Relaxed surfaces of AlSbTeCd (Pmn21)

Miller indices refer to the conventional cell with roughly a = 4.4 Å, b = 8.9 Å, c = 6.2 Å. A slab's termination, or an adsorbate's site, needn't be the most stable one. Unless it was free, the lattice is the bulk crystal's, which may come from another functional.

A (010) slab (4 Al, 4 Cd, 4 Sb and 4 Te atoms), relaxed in r2SCAN+rVV10:
16
Lattice="4.3808 0 0 0 6.2746 0 0 0 29.8158" pbc="T T F"
Te 0 1.328 6.845
Cd 2.19 2.859 7.655
Al 0 0.183 9.222
Sb 2.19 4.965 9.404
Sb 0 1.801 11.349
Al 2.19 3.303 11.474
Cd 0 0.097 13.515
Te 2.19 4.602 13.773
Te 0 1.465 16.043
Cd 2.19 3.234 16.301
Al 0 0.166 18.341
Sb 2.19 4.938 18.467
Sb 0 1.828 20.412
Al 2.19 3.32 20.593
Cd 0 5.996 22.161
Te 2.19 4.465 22.971

A (010) slab (6 Al, 6 Cd, 6 Sb and 6 Te atoms), relaxed in r2SCAN+rVV10 with the first 8 atoms held:
24
Lattice="4.3808 0 0 0 6.2746 0 0 0 38.6824" pbc="T T F"
Te 0 1.425 16.057
Cd 2.19 3.168 16.217
Al 0 0.083 18.311
Sb 2.19 4.893 18.348
Sb 0 1.755 20.334
Al 2.19 3.22 20.371
Cd 0 0.03 22.466
Te 2.19 4.563 22.626
Te 0 1.295 6.819
Cd 2.19 2.824 7.633
Al 0 0.152 9.198
Sb 2.19 4.935 9.376
Sb 0 1.768 11.329
Al 2.19 3.273 11.443
Cd 0 0.082 13.517
Te 2.19 4.579 13.733
Te 0 1.442 24.949
Cd 2.19 3.22 25.166
Al 0 0.136 27.24
Sb 2.19 4.906 27.353
Sb 0 1.798 29.306
Al 2.19 3.29 29.485
Cd 0 5.962 31.049
Te 2.19 4.432 31.863
